Relaxed structures: Zn0.9375Mg0.0625Se/In0.4375Al0.375Ga0.1875P on GaAs(110)

Each layer is strained to the substrate's lattice, and an alloy is one quasirandom cell.

Bulk In0.4375Al0.375Ga0.1875P, strained in its (110) plane (6 Al, 3 Ga, 7 In and 16 P atoms), relaxed in r2SCAN+rVV10:
32
Lattice="7.9917 0 0 0 11.302 0 0 0 7.9552" pbc="T T T"
P 1.996 4.149 0.897
Al 4.047 0.016 0.975
In 7.934 0.025 0.971
P 5.991 4.013 1
In 4.048 5.622 0.982
In 7.936 5.622 0.983
P 5.881 9.812 0.984
P 2.103 10.011 0.994
P 4.108 1.298 2.983
In 2.034 2.771 3.018
Ga 5.96 2.759 3.017
P 7.894 7.158 2.984
In 2.031 8.527 3.018
Ga 5.959 8.519 3.016
P 7.885 1.411 3.089
P 4.093 7.045 3.09
Al 4.041 0.023 4.989
Al 7.94 0.03 4.99
P 5.883 4.126 4.973
Al 4.049 5.624 4.983
In 7.939 5.622 4.985
P 5.988 9.919 4.987
P 1.995 10.124 4.969
P 2.107 4.267 5.071
P 7.986 1.503 6.847
Al 2.034 2.784 6.926
Al 5.968 2.767 6.932
P 4.108 7.063 6.851
In 2.035 8.529 6.923
Ga 5.961 8.521 6.931
P 4.013 1.391 6.958
P 7.888 7.178 6.961

A superlattice of the two layers (12 Al, 6 Ga, 14 In, 2 Mg, 32 P, 32 Se and 30 Zn atoms), relaxed in r2SCAN:
128
Lattice="7.9917 0 0 0 11.302 0 0 0 31.9658" pbc="T T T"
Zn 4.01 0.102 0.876
Zn 7.975 0.106 0.866
Se 1.999 4.229 0.945
Zn 4.02 5.7 0.876
Zn 7.965 5.694 0.934
Se 5.987 9.903 0.936
Se 5.99 4.183 0.956
Se 2 9.984 1.12
Zn 5.997 8.45 2.923
Se 0.002 1.402 2.963
Se 4.001 1.403 2.97
Zn 2.002 2.797 2.954
Zn 5.998 2.796 2.999
Se 0.002 7.022 3.003
Se 4 7.02 2.958
Zn 2.001 8.442 3.023
Se 5.999 9.911 4.881
Se 2.007 4.183 4.961
Se 6 4.213 4.988
Zn 0.023 5.603 4.991
Zn 3.989 5.607 4.957
Se 2.006 9.862 5.013
Zn 0.02 11.295 4.952
Zn 3.988 11.298 4.966
Se 0.01 1.38 6.974
Se 4.01 1.375 6.995
Zn 2.014 2.787 6.978
Zn 6.004 2.798 6.993
Se 0.059 6.985 6.997
Se 3.959 6.978 6.978
Zn 2.013 8.44 7.004
Mg 6.002 8.463 6.959
Se 2.013 4.182 8.991
Se 6.005 4.197 9.006
Zn 0.024 5.595 9
Zn 3.998 5.599 8.992
Se 2.011 9.859 9
Se 6.006 9.904 9.038
Zn 0.025 11.292 8.991
Zn 3.997 11.293 9.025
Se 0.018 1.403 10.982
Se 4.006 1.399 11.026
Zn 2.014 2.796 10.997
Zn 6.007 2.805 11.027
Se 0.014 7.016 10.995
Se 4.013 7.02 10.99
Zn 2.014 8.434 10.993
Zn 6.011 8.445 10.997
Se 2.01 4.157 13.017
Se 5.997 4.19 13.05
Zn 0.026 5.582 12.983
Zn 3.985 5.581 12.973
Se 2.006 9.855 12.982
Se 6.006 9.908 12.953
Zn 0.026 11.285 12.964
Zn 3.989 11.275 13.013
Se 3.947 7.017 14.949
Se 0.066 7.059 14.934
Se 7.99 1.413 14.951
Se 4.011 1.333 15.083
Zn 2.015 2.829 15.104
Zn 5.986 2.833 15.117
Mg 5.984 8.507 15.062
Zn 2.028 8.554 15.075
P 2.1 9.937 16.939
P 1.991 4.155 17.003
P 5.986 4.048 17.097
In 7.952 5.596 17.133
Al 4.021 11.264 17.139
In 4.02 5.591 17.178
P 5.866 9.829 17.162
In 7.949 11.242 17.164
P 4.079 1.327 19.081
In 2.02 2.806 19.127
Ga 5.944 2.789 19.099
P 7.883 7.207 19.066
In 2.025 8.569 19.055
P 7.879 1.445 19.189
P 4.085 7.092 19.213
Ga 5.947 8.569 19.161
P 1.983 10.148 21.034
Al 4.026 0.053 21.087
Al 7.934 0.064 21.094
P 5.871 4.15 21.063
Al 4.038 5.652 21.093
In 7.927 5.652 21.065
P 5.979 9.958 21.12
P 2.094 4.301 21.178
P 7.978 1.534 22.949
P 3.999 1.424 23.048
Al 2.022 2.817 23.027
Al 5.958 2.795 23.022
P 4.1 7.092 22.958
P 7.876 7.203 23.05
In 2.023 8.553 22.996
Ga 5.953 8.551 23.042
Al 4.033 0.045 25.012
In 7.928 0.051 25.027
P 5.983 4.043 25.04
P 1.987 4.177 24.954
In 4.035 5.65 25.044
In 7.929 5.653 25.036
P 5.871 9.846 25.034
P 2.094 10.035 25.03
P 4.101 1.318 27.016
Ga 5.954 2.783 27.049
P 7.887 7.196 27.037
P 7.878 1.43 27.149
In 2.027 2.79 27.066
P 4.085 7.078 27.148
In 2.024 8.565 27.067
Ga 5.951 8.554 27.053
Al 4.035 0.059 29.03
P 5.883 4.165 28.987
Al 4.043 5.662 29.049
In 7.933 5.66 29.043
P 5.987 9.946 29.018
P 1.991 10.149 29.045
Al 7.938 0.067 29.067
P 2.095 4.308 29.103
P 3.998 1.464 30.945
Al 2.013 2.794 30.915
Al 5.974 2.777 30.905
In 2.015 8.475 30.928
Ga 5.985 8.465 30.875
P 7.984 1.501 30.954
P 4.104 7.052 30.956
P 7.89 7.128 31.086
